Relaxed structures from a DFT study of a Si vacancy near the interface of SiO2 on the polar faces of 4H-SiC

They can include metastable forms and reference structures, such as a clean host or a free molecule. Learned potentials proposed many of the starting structures, and made any amorphous part.

A periodic cell (C182H16O126Si239, charge -1, net moment 3 μB), relaxed in HSE06:
563
Lattice="10.6704 11.089 0 -11.524 11.089 0 -0.8096 0.6209 25.9901" pbc="T T T"
C 4.055 4.631 0.504
C 3.629 15.722 0.515
C 3.162 7.622 0.631
C 2.737 18.713 0.64
C 0.959 5.294 0.701
C -4.946 6.862 0.715
C 6.15 6.861 0.71
C -2.827 9.031 0.714
C 8.269 9.03 0.716
C -3.564 12.135 0.748
C 7.532 12.132 0.747
C -6.591 12.722 0.659
C 4.506 12.721 0.661
C 0.54 16.389 0.738
C 1.886 2.379 0.776
C -1.087 3.05 0.801
C -1.917 6.067 0.815
C 0.181 8.289 0.818
C -5.794 9.817 0.795
C 5.3 9.815 0.779
C -8.782 10.56 0.774
C 2.315 10.559 0.774
C -0.676 11.203 0.782
C 10.422 11.202 0.782
C 1.458 13.469 0.777
C -1.512 14.142 0.806
C -4.494 14.979 0.775
C 6.602 14.978 0.793
C -2.344 17.158 0.821
C -0.247 19.379 0.82
Si 2.741 5.847 1.163
Si -7.898 13.991 1.248
Si 3.199 13.984 1.247
Si 2.322 16.94 1.184
Si -6.224 8.086 1.345
Si -4.065 10.328 1.287
Si 7.024 10.321 1.289
Si -5.802 16.225 1.315
Si 5.307 16.217 1.306
Si 0.606 3.582 1.397
Si -2.361 4.319 1.403
Si -0.223 6.579 1.444
Si -3.245 7.321 1.36
Si 4.867 8.071 1.355
Si 1.897 8.813 1.359
Si -1.116 9.499 1.39
Si -7.064 11.046 1.375
Si 4.034 11.036 1.378
Si 1.032 11.748 1.396
Si -10.067 11.752 1.396
Si -4.929 13.271 1.366
Si 6.167 13.262 1.366
Si 0.178 14.667 1.401
Si -2.797 15.411 1.406
Si -3.682 18.408 1.366
Si 1.464 19.909 1.357
Si -1.548 20.588 1.392
Si -1.894 12.456 1.514
Si 9.201 12.454 1.512
Si -0.659 17.674 1.451
C 2.577 5.79 3.035
C 2.323 16.933 3.134
C -3.227 7.319 3.241
C -6.223 8.072 3.226
C 4.909 8.208 3.186
C 1.902 8.809 3.242
C -4.064 10.308 3.202
C 7.041 10.317 3.203
C -4.932 13.229 3.249
C 6.166 13.24 3.249
C -7.904 13.98 3.171
C 3.192 13.991 3.172
C -5.701 16.103 3.157
C 5.299 16.201 3.204
C -3.646 18.41 3.244
C 1.477 19.894 3.242
C 0.613 3.599 3.273
C -2.363 4.356 3.273
C -0.231 6.576 3.297
C -1.101 9.523 3.269
C -7.064 11.033 3.251
C 4.027 11.046 3.254
C -10.057 11.754 3.273
C 1.039 11.758 3.273
C -1.924 12.478 3.346
C 9.174 12.476 3.344
C 0.195 14.698 3.276
C -2.782 15.448 3.276
C -0.648 17.661 3.301
C -1.525 20.61 3.271
Si 2.354 4.131 3.82
Si 1.517 7.071 3.85
Si -4.508 8.57 3.841
Si 6.583 8.559 3.848
Si 4.882 14.475 3.849
Si 1.915 15.216 3.828
Si 4.02 17.43 3.829
Si 0.208 1.895 3.927
Si -0.648 4.845 3.894
Si -3.66 5.594 3.858
Si -1.518 7.804 3.891
Si -7.493 9.308 3.871
Si 3.606 9.294 3.878
Si 0.619 10.023 3.886
Si -2.373 10.751 3.906
Si 8.724 10.751 3.905
Si -5.354 11.516 3.868
Si 5.741 11.512 3.867
Si -8.34 12.27 3.862
Si 2.756 12.271 3.863
Si -0.218 12.984 3.929
Si -3.232 13.727 3.896
Si 7.871 13.721 3.896
Si -6.224 14.488 3.854
Si -1.08 15.932 3.899
Si -4.105 16.692 3.864
Si 1.068 18.161 3.857
Si -1.948 18.892 3.895
Si 0.189 21.115 3.887
C 2.344 4.125 5.732
C -3.656 5.596 5.75
C 1.493 7.074 5.745
C -4.509 8.565 5.739
C 6.597 8.571 5.744
C 4.885 14.471 5.749
C 1.918 15.216 5.738
C 4.026 17.433 5.732
C 0.201 1.897 5.8
C -0.655 4.85 5.774
C -1.515 7.808 5.774
C -7.491 9.304 5.765
C 3.605 9.311 5.769
C 0.621 10.029 5.78
C -2.374 10.754 5.785
C 8.725 10.757 5.786
C -5.354 11.503 5.76
C 5.743 11.507 5.76
C -8.34 12.262 5.764
C 2.756 12.266 5.766
C -0.226 12.986 5.802
C -3.228 13.721 5.777
C 7.87 13.722 5.776
C -6.21 14.465 5.751
C -1.078 15.938 5.777
C -4.074 16.685 5.753
C 1.067 18.163 5.752
C -1.939 18.897 5.777
C 0.194 21.119 5.78
C 4.463 6.35 5.898
Si -5.791 16.202 6.347
Si 0.645 3.631 6.377
Si -2.367 4.361 6.372
Si 2.768 5.846 6.367
Si -0.211 6.579 6.366
Si -3.232 7.328 6.362
Si -6.213 8.067 6.371
Si 4.888 8.071 6.36
Si 1.911 8.794 6.388
Si -1.086 9.531 6.399
Si -4.083 10.277 6.397
Si 7.016 10.277 6.397
Si -7.061 11.028 6.391
Si 4.036 11.026 6.391
Si -10.041 11.759 6.404
Si 1.055 11.756 6.404
Si -1.947 12.485 6.386
Si 9.153 12.485 6.386
Si -4.941 13.228 6.377
Si 6.159 13.225 6.378
Si -7.91 13.987 6.385
Si 3.186 13.982 6.388
Si 0.214 14.718 6.382
Si -2.797 15.452 6.373
Si 5.303 16.2 6.361
Si 2.336 16.933 6.384
Si -0.644 17.668 6.371
Si -3.663 18.416 6.364
Si 1.48 19.888 6.39
Si -1.515 20.62 6.4
C -0.212 6.583 8.245
C -3.236 7.334 8.238
C 5.3 16.203 8.244
C -0.637 17.672 8.248
C -3.661 18.423 8.241
C 0.645 3.629 8.258
C -2.366 4.359 8.251
C 2.752 5.841 8.286
C -6.211 8.065 8.267
C 4.891 8.078 8.276
C -9.189 8.798 8.281
C 1.908 8.798 8.281
C -1.085 9.536 8.284
C -4.082 10.28 8.289
C 7.016 10.284 8.291
C -7.062 11.022 8.288
C 4.036 11.026 8.29
C -10.044 11.761 8.294
C 1.054 11.76 8.295
C -1.946 12.48 8.259
C 9.151 12.482 8.259
C -4.941 13.214 8.262
C 6.155 13.217 8.261
C -7.91 13.976 8.286
C 3.188 13.977 8.287
C 0.22 14.718 8.26
C -2.79 15.446 8.254
C -5.789 16.195 8.251
C 2.333 16.932 8.281
C -1.512 20.626 8.285
Si -1.054 3.107 8.846
Si -1.932 6.117 8.821
Si -1.482 14.195 8.847
Si -4.53 14.946 8.837
Si 6.566 14.948 8.833
Si -2.362 17.205 8.823
Si 1.054 5.347 8.91
Si -4.932 6.833 8.886
Si -7.908 7.567 8.915
Si 3.193 7.565 8.91
Si 0.201 8.3 8.898
Si -2.799 9.047 8.901
Si -5.788 9.786 8.92
Si 5.31 9.788 8.925
Si -8.764 10.525 8.914
Si 2.334 10.522 8.914
Si -11.76 11.268 8.906
Si -0.663 11.266 8.906
Si -3.649 12.008 8.914
Si 7.449 12.009 8.915
Si -6.641 12.744 8.937
Si 4.457 12.742 8.939
Si -9.612 13.493 8.922
Si 1.485 13.49 8.923
Si -7.488 15.702 8.91
Si 3.608 15.699 8.916
Si 0.627 16.436 8.909
Si -5.362 17.921 8.883
Si -0.229 19.391 8.9
Si -3.228 20.136 8.902
C -1.043 3.094 10.707
C -1.934 6.122 10.67
C -1.469 14.182 10.708
C -4.538 14.934 10.688
C 6.557 14.938 10.684
C -2.36 17.21 10.672
C 1.05 5.342 10.821
C -4.931 6.831 10.783
C -7.903 7.568 10.82
C 3.194 7.568 10.82
C 0.195 8.295 10.79
C -2.801 9.045 10.796
C -5.787 9.784 10.825
C 5.311 9.788 10.83
C -8.769 10.525 10.803
C 2.329 10.525 10.803
C -11.764 11.275 10.798
C -0.667 11.274 10.798
C -3.644 12.011 10.825
C 7.453 12.014 10.826
C -9.615 13.499 10.829
C 1.483 13.499 10.829
C -7.485 15.698 10.822
C 3.612 15.699 10.823
C 0.626 16.431 10.819
C -5.357 17.92 10.784
C -0.232 19.384 10.79
C -3.228 20.135 10.797
C -6.643 12.74 10.868
C 4.454 12.741 10.869
Si -2.363 4.355 11.086
Si -2.79 15.443 11.088
Si -1.509 1.427 11.45
Si -5.325 5.093 11.384
Si 2.765 5.844 11.447
Si -0.257 6.561 11.393
Si -3.214 7.299 11.383
Si -9.2 8.8 11.415
Si 1.899 8.799 11.414
Si -1.082 9.542 11.391
Si -4.076 10.28 11.436
Si 7.021 10.282 11.438
Si -10.051 11.766 11.404
Si 1.046 11.764 11.405
Si -1.936 12.515 11.45
Si -4.917 13.253 11.448
Si 6.18 13.254 11.447
Si -5.752 16.182 11.383
Si 2.338 16.933 11.45
Si -0.684 17.65 11.393
Si -3.642 18.388 11.383
Si -1.51 20.632 11.391
Si 0.604 3.622 11.453
Si -6.196 8.061 11.46
Si 4.902 8.061 11.459
Si -7.075 10.999 11.477
Si 4.023 10.999 11.479
Si -7.922 13.992 11.496
Si 3.175 13.991 11.497
Si 0.178 14.71 11.454
C -2.358 4.338 12.81
C -2.783 15.427 12.812
C -5.279 5.081 13.265
C -0.285 6.531 13.294
C -3.196 7.268 13.278
C -9.219 8.796 13.29
C 1.878 8.796 13.289
C -1.081 9.557 13.261
C -4.077 10.28 13.325
C 7.021 10.281 13.327
C -10.048 11.767 13.262
C 1.049 11.767 13.262
C -5.706 16.17 13.264
C -0.711 17.62 13.294
C -3.622 18.357 13.279
C -1.507 20.646 13.261
C -1.514 1.452 13.427
C 0.564 3.625 13.407
C 2.785 5.858 13.354
C -6.178 8.055 13.402
C 4.92 8.055 13.403
C -7.077 10.98 13.402
C 4.019 10.981 13.403
C -1.941 12.541 13.427
C -4.902 13.266 13.381
C 6.195 13.267 13.38
C 0.137 14.714 13.407
C 2.358 16.948 13.355
C -7.942 14.011 13.46
C 3.156 14.011 13.461
Si -0.903 4.792 13.838
Si -3.458 5.436 13.785
Si -1.501 7.813 13.84
Si -1.33 15.881 13.84
Si -3.885 16.525 13.785
Si -1.928 18.902 13.84
Si -2.741 2.881 13.868
Si -6.542 6.298 13.916
Si 4.555 6.298 13.915
Si 1.422 7.071 13.888
Si -10.48 10.046 13.878
Si 0.618 10.045 13.878
Si -2.368 10.774 13.924
Si 8.729 10.775 13.925
Si -3.168 13.97 13.869
Si 0.994 18.16 13.889
Si 0.224 1.873 13.988
Si 2.246 4.197 14.036
Si -4.433 8.526 13.954
Si 6.664 8.526 13.955
Si -7.542 9.215 14.029
Si 3.555 9.214 14.029
Si -5.354 11.519 13.962
Si 5.743 11.519 13.962
Si -8.363 12.237 13.958
Si 2.734 12.236 13.959
Si -0.203 12.961 13.988
Si -6.175 14.504 13.955
Si 4.922 14.504 13.956
Si 1.819 15.286 14.037
C -2.377 4.406 15.126
C -2.804 15.495 15.128
H 1.264 7.142 15.336
H 0.837 18.231 15.337
O -6.306 6.162 15.545
O 4.791 6.161 15.545
O -1.558 7.942 15.47
O -10.428 10.213 15.524
O 0.669 10.212 15.524
O -1.984 19.032 15.47
O 0.425 1.656 15.65
O -4.106 8.56 15.585
O 6.993 8.561 15.586
O -7.773 8.939 15.648
O 3.323 8.939 15.648
O -2.362 10.51 15.555
O 8.736 10.511 15.556
O -5.461 11.533 15.58
O 5.635 11.535 15.579
O -8.574 12.116 15.588
O 2.522 12.117 15.589
O -0.003 12.744 15.65
O -6.013 14.718 15.587
O 5.084 14.719 15.587
O 1.99 4.486 15.653
O 1.562 15.575 15.654
Si -2.61 9.001 16.118
Si -3.036 20.09 16.118
H -2.393 4.445 16.211
Si -9.998 11.631 16.212
Si 1.099 11.631 16.213
H -2.821 15.535 16.213
Si -6.343 16.003 16.511
Si 4.754 16.003 16.512
H -0.705 1.765 17.081
Si 2.396 5.136 17.088
O 2.439 6.751 17.085
Si -8.026 8.247 17.107
Si 3.071 8.247 17.106
Si -5.311 11.841 17.142
Si 5.786 11.842 17.142
H -1.134 12.852 17.08
Si 1.969 16.226 17.088
O 2.012 17.84 17.086
O -4.08 12.864 17.327
O 7.017 12.866 17.325
O -7.649 15.661 17.398
O 3.448 15.661 17.398
O -4.834 5.278 17.649
O -5.26 16.366 17.648
O -2.35 8.943 17.685
O -6.645 12.555 17.738
O 4.453 12.557 17.738
O -2.775 20.032 17.686
O -6.572 8.191 17.794
O 4.526 8.191 17.794
O -9.879 11.49 17.814
O 1.218 11.49 17.814
O -1.085 1.55 17.941
O -5.041 10.41 17.863
O 6.056 10.411 17.862
O -1.512 12.639 17.942
O -9.024 9.096 18.059
O 2.074 9.096 18.058
O 1.504 4.592 18.321
O 1.077 15.683 18.323
Si -2.922 13.246 18.384
Si 8.176 13.247 18.383
O -2.39 3.78 18.508
O -2.817 14.868 18.51
Si -5.529 9.073 18.638
Si 5.568 9.074 18.638
O -2.158 6.48 18.708
O -2.585 17.568 18.707
Si -2.714 7.988 18.93
Si -9.624 10.319 18.933
Si 1.473 10.319 18.933
Si -3.141 19.076 18.93
O -4.325 8.075 19.038
O -4.751 19.166 19.038
Si -6.981 13.309 19.136
Si 4.116 13.309 19.136
Si -5.229 5.039 19.242
Si -5.656 16.127 19.241
O -8.541 13.699 19.271
O 2.556 13.699 19.271
O -6.051 14.575 19.409
O 5.044 14.577 19.411
Si -2.411 5.073 19.484
Si -2.839 16.162 19.484
Si 1.879 3.716 19.646
Si 1.453 14.806 19.647
H -6.276 5.939 19.714
O 0.066 10.018 19.655
H -6.705 17.026 19.713
O -0.36 21.107 19.657
O -3.35 12.548 19.779
O 7.747 12.548 19.777
O -6.24 9.557 19.989
O 4.857 9.559 19.988
O -3.887 5.229 20.127
O -4.315 16.319 20.127
O 0.523 3.012 20.178
O -8.589 10.66 20.152
O 2.508 10.66 20.152
O 0.097 14.103 20.182
O -2.055 8.596 20.256
O -6.571 12.254 20.277
O 4.525 12.254 20.277
O -2.479 19.681 20.256
O -1.321 4.849 20.645
O -1.748 15.94 20.646
Si -7.043 10.769 20.668
Si 4.054 10.769 20.669
Si -1.008 9.685 20.816
Si -1.436 20.774 20.815
O 2.429 4.66 20.87
O 2.005 15.75 20.872
Si -0.516 3.596 21.288
O -1.852 10.974 21.308
O 9.242 10.972 21.306
Si -2.851 12.251 21.281
Si 8.244 12.251 21.279
Si -0.944 14.688 21.29
O -1.554 2.455 21.729
O -1.981 13.547 21.731
O 1.044 6.689 21.767
O 0.626 17.784 21.766
O -0.243 9.006 22.068
O -0.67 20.095 22.07
Si 1.654 5.242 22.179
O -6.58 10.687 22.217
O 4.517 10.688 22.217
O -4.177 12.026 22.203
O 6.918 12.029 22.2
Si 1.229 16.334 22.177
O 0.414 4.209 22.482
O -0.012 15.304 22.483
Si 0.187 7.627 22.771
Si -0.233 18.719 22.77
Si -5.474 11.532 23.068
Si 5.624 11.532 23.068
O -1.142 6.791 23.215
O -1.55 17.875 23.227
O 2.536 5.489 23.508
O 2.108 16.582 23.511
O -6.301 12.66 23.842
O 4.795 12.663 23.839
O 1.141 7.914 24.049
O 0.721 19.007 24.05
O -2.29 4.456 24.119
O -2.691 15.55 24.13
O -7.403 14.787 24.235
O 3.689 14.788 24.243
O -1.351 2.031 24.338
O -6.027 5.998 24.325
O -7.167 8.188 24.289
O 3.928 8.187 24.28
O -4.429 8.252 24.304
O 2.366 10.114 24.342
O -4.932 10.653 24.295
O 6.171 10.657 24.293
O -1.768 13.124 24.339
O -6.455 17.088 24.317
O -4.856 19.341 24.302
O -8.726 10.117 24.351
O -2.39 10.383 24.36
O -11.101 11.258 24.355
O -0.004 11.257 24.354
O -8.893 12.67 24.383
O 2.203 12.668 24.385
O -2.814 21.466 24.363
Si -1.531 5.872 24.482
Si -1.936 16.966 24.5
Si -7.843 16.261 24.62
Si 3.25 16.262 24.622
Si -5.785 7.518 24.841
Si 5.309 7.517 24.841
Si -8.662 8.565 24.784
Si 2.434 8.562 24.782
Si -7.442 13.295 24.768
Si 3.654 13.291 24.769
Si -3.785 9.678 24.853
Si 7.31 9.675 24.855
Si -9.601 11.327 24.925
Si 1.497 11.321 24.925
Si -1.467 11.634 24.913
Si 9.627 11.631 24.913
Si -2.31 3.121 25.072
Si -2.727 14.212 25.077
O -0.126 5.647 25.289
O -0.527 16.76 25.316
O -2.56 6.759 25.37
O -4.071 13.225 25.361
O 7.013 13.232 25.361
O -2.973 17.854 25.377
H 0.994 3.01 25.672
H -0.645 8.867 25.714
H -6.633 10.449 25.693
H 4.464 10.464 25.678
H 0.567 14.097 25.673
H -5.262 15.578 25.672
H 5.823 15.585 25.689
H -1.078 19.955 25.716
